Relaxed structures: P4/nmm SmSF(001) on Fm-3m NaCl(100)

5 cells of SmSF(001) on 5 of NaCl(100), with [1-20] along [01-3]; the film is strained by +1.5% and +1.5% in the plane and −1.2% along its normal. The learned potential PET-MAD placed the film on the substrate, for up to three pairs of terminations. DFT then relaxed up to 6 Å on each side of the interface, with the rest of the substrate held and the rest of the film rigid, and the same atoms of each slab alone.

The interface (35 Cl, 30 F, 35 Na, 30 S and 30 Sm atoms), relaxed in r2SCAN+rVV10:
160
Lattice="3.9255 7.8509 0 -7.8509 3.9255 0 0 0 51.2" pbc="T T F"
Cl -1.96 1.96 6.598
Cl -5.885 5.886 6.598
Cl -1.96 5.886 6.598
Cl 1.966 5.886 6.598
Cl -1.96 9.811 6.598
Na -7.848 3.925 6.704
Na -3.922 3.925 6.704
Na 0.003 3.924 6.704
Na -3.922 7.85 6.704
Na 0.003 7.85 6.704
Na -1.952 1.968 9.411
Cl -7.848 3.925 9.443
Cl -3.923 3.925 9.443
Cl 0.002 3.925 9.443
Na -5.877 5.893 9.411
Na -1.952 5.893 9.411
Na 1.974 5.893 9.411
Cl -3.923 7.85 9.443
Cl 0.003 7.85 9.443
Na -1.952 9.819 9.411
Na 0 0 12.21
Cl -1.963 1.963 12.21
Na -3.926 3.925 12.21
Na 0 3.925 12.21
Cl -5.888 5.888 12.21
Cl -1.963 5.888 12.21
Cl 1.963 5.888 12.21
Na -3.925 7.851 12.21
Na 0 7.851 12.21
Cl -1.963 9.814 12.21
Cl 0 0 14.985
Na -1.963 1.963 14.985
Cl -3.926 3.925 14.985
Cl 0 3.925 14.985
Na -5.888 5.888 14.985
Na -1.963 5.888 14.985
Na 1.963 5.888 14.985
Cl -3.925 7.851 14.985
Cl 0 7.851 14.985
Na -1.963 9.814 14.985
Na 0 0 17.761
Cl -1.963 1.963 17.761
Na -3.926 3.925 17.761
Na 0 3.925 17.761
Cl -5.888 5.888 17.761
Cl -1.963 5.888 17.761
Cl 1.963 5.888 17.761
Na -3.925 7.851 17.761
Na 0 7.851 17.761
Cl -1.963 9.814 17.761
Na -1.945 1.983 20.492
Cl -3.91 7.873 20.515
Cl -0.02 0.052 20.58
Cl -3.881 3.895 20.579
Cl -0.023 3.911 20.577
Na -5.845 5.904 20.552
Na -1.955 5.926 20.555
Na 1.975 5.874 20.564
Cl 0.057 7.898 20.581
Na -1.973 9.828 20.565
Cl -5.839 5.926 23.248
Cl -1.958 5.931 23.253
Cl 1.996 5.902 23.287
Cl -1.944 9.828 23.286
Na -3.927 3.931 23.404
Na -7.8 3.975 23.372
Na 0.017 3.991 23.387
Na -3.893 7.882 23.419
Na 0.051 7.857 23.372
Cl -1.874 2.046 24.217
S -3.762 8.011 26.507
S -4.587 2.576 26.556
S -1.361 4.911 26.565
S -6.878 5.635 26.581
S 1.7 7.201 26.575
Sm -1.811 2.13 27.224
Sm 1.334 4.475 27.508
Sm -4.143 5.275 27.503
Sm -1.014 7.638 27.51
Sm -3.381 10.781 27.514
F -0.627 0.557 28.983
F -0.215 3.312 28.986
F -2.965 3.715 28.974
F -5.721 4.098 29.016
F 0.165 6.063 29.016
F -2.582 6.466 28.992
F -5.315 6.85 28.997
F 0.553 8.826 28.97
F -2.198 9.196 28.991
F -4.928 9.581 28.996
Sm -4.524 2.531 30.509
Sm -1.402 4.869 30.509
Sm -6.913 5.673 30.507
Sm 1.74 7.258 30.508
Sm -3.757 8.027 30.548
S -1.792 2.14 31.351
S 1.348 4.495 31.351
S -4.147 5.28 31.351
S -1.007 7.635 31.351
S -3.362 10.776 31.351
S -4.539 2.531 33.361
S -1.399 4.886 33.361
S -6.895 5.672 33.361
S 1.742 7.242 33.361
S -3.754 8.027 33.361
Sm -1.791 2.138 34.199
Sm 1.349 4.493 34.199
Sm -4.146 5.278 34.199
Sm -1.006 7.634 34.199
Sm -3.361 10.774 34.199
F -0.615 0.569 35.742
F -0.222 3.316 35.742
F -2.97 3.709 35.742
F -5.717 4.101 35.742
F 0.17 6.064 35.742
F -2.577 6.456 35.742
F -5.326 6.849 35.742
F 0.563 8.811 35.742
F -2.185 9.204 35.742
F -4.932 9.596 35.742
Sm -4.54 2.533 37.285
Sm -1.399 4.888 37.285
Sm -6.895 5.673 37.285
Sm 1.741 7.243 37.285
Sm -3.754 8.028 37.285
S -1.792 2.14 38.124
S 1.348 4.495 38.124
S -4.147 5.28 38.124
S -1.007 7.635 38.124
S -3.362 10.776 38.124
S -4.539 2.531 40.133
S -1.399 4.886 40.133
S -6.895 5.672 40.133
S 1.742 7.242 40.133
S -3.754 8.027 40.133
Sm -1.793 2.137 40.916
Sm 1.347 4.493 40.916
Sm -4.149 5.278 40.916
Sm -1.008 7.633 40.916
Sm -3.363 10.773 40.916
F -0.612 0.568 42.415
F -0.219 3.316 42.414
F -2.968 3.708 42.415
F -5.714 4.101 42.414
F 0.173 6.063 42.415
F -2.574 6.456 42.414
F -5.323 6.848 42.415
F 0.566 8.811 42.414
F -2.183 9.204 42.415
F -4.929 9.597 42.414
Sm -4.539 2.527 43.894
Sm -1.398 4.883 43.894
Sm -6.894 5.668 43.894
Sm 1.742 7.238 43.894
Sm -3.754 8.023 43.894
S -1.79 2.138 44.802
S 1.35 4.494 44.802
S -4.145 5.279 44.802
S -1.005 7.634 44.802
S -3.36 10.774 44.802

The strained slab of P4/nmm SmSF(001) alone (30 F, 30 S and 30 Sm atoms), relaxed in r2SCAN+rVV10:
90
Lattice="3.9255 7.8509 0 -7.8509 3.9255 0 0 0 32" pbc="T T F"
S -4.509 2.568 6.808
S -1.368 4.923 6.807
S -6.864 5.708 6.808
S 1.772 7.278 6.808
S -3.724 8.063 6.808
Sm -1.761 2.175 7.727
Sm 1.379 4.53 7.727
Sm -4.116 5.315 7.727
Sm -0.976 7.671 7.727
Sm -3.331 10.811 7.727
F -0.584 0.605 9.254
F -0.191 3.352 9.254
F -2.939 3.745 9.254
F -5.686 4.137 9.254
F 0.202 6.101 9.254
F -2.546 6.492 9.254
F -5.294 6.886 9.254
F 0.595 8.848 9.254
F -2.154 9.241 9.254
F -4.901 9.633 9.254
Sm -4.509 2.567 10.779
Sm -1.368 4.922 10.779
Sm -6.864 5.707 10.779
Sm 1.772 7.278 10.779
Sm -3.724 8.063 10.779
S -1.761 2.175 11.612
S 1.379 4.53 11.612
S -4.116 5.315 11.612
S -0.976 7.67 11.612
S -3.331 10.81 11.612
S -4.508 2.566 13.621
S -1.368 4.921 13.621
S -6.864 5.706 13.621
S 1.773 7.276 13.621
S -3.723 8.062 13.621
Sm -1.76 2.173 14.46
Sm 1.38 4.528 14.46
Sm -4.116 5.313 14.46
Sm -0.975 7.669 14.46
Sm -3.33 10.809 14.46
F -0.584 0.603 16.003
F -0.191 3.35 16.003
F -2.939 3.744 16.003
F -5.686 4.136 16.003
F 0.201 6.099 16.003
F -2.546 6.491 16.003
F -5.295 6.884 16.003
F 0.594 8.846 16.003
F -2.154 9.239 16.003
F -4.901 9.631 16.003
Sm -4.509 2.567 17.546
Sm -1.368 4.923 17.546
Sm -6.864 5.708 17.546
Sm 1.772 7.278 17.546
Sm -3.723 8.063 17.546
S -1.761 2.175 18.385
S 1.379 4.53 18.385
S -4.116 5.315 18.385
S -0.976 7.67 18.385
S -3.331 10.81 18.385
S -4.508 2.566 20.394
S -1.368 4.921 20.394
S -6.864 5.706 20.394
S 1.773 7.276 20.394
S -3.723 8.062 20.394
Sm -1.762 2.172 21.177
Sm 1.378 4.527 21.177
Sm -4.117 5.313 21.177
Sm -0.977 7.668 21.177
Sm -3.332 10.808 21.177
F -0.581 0.602 22.676
F -0.188 3.351 22.675
F -2.937 3.743 22.676
F -5.683 4.136 22.675
F 0.204 6.098 22.676
F -2.543 6.491 22.675
F -5.292 6.883 22.676
F 0.597 8.846 22.675
F -2.152 9.238 22.676
F -4.898 9.631 22.675
Sm -4.508 2.562 24.155
Sm -1.367 4.917 24.155
Sm -6.863 5.702 24.155
Sm 1.773 7.273 24.155
Sm -3.723 8.058 24.155
S -1.759 2.173 25.063
S 1.381 4.528 25.063
S -4.114 5.314 25.063
S -0.974 7.669 25.063
S -3.329 10.809 25.063
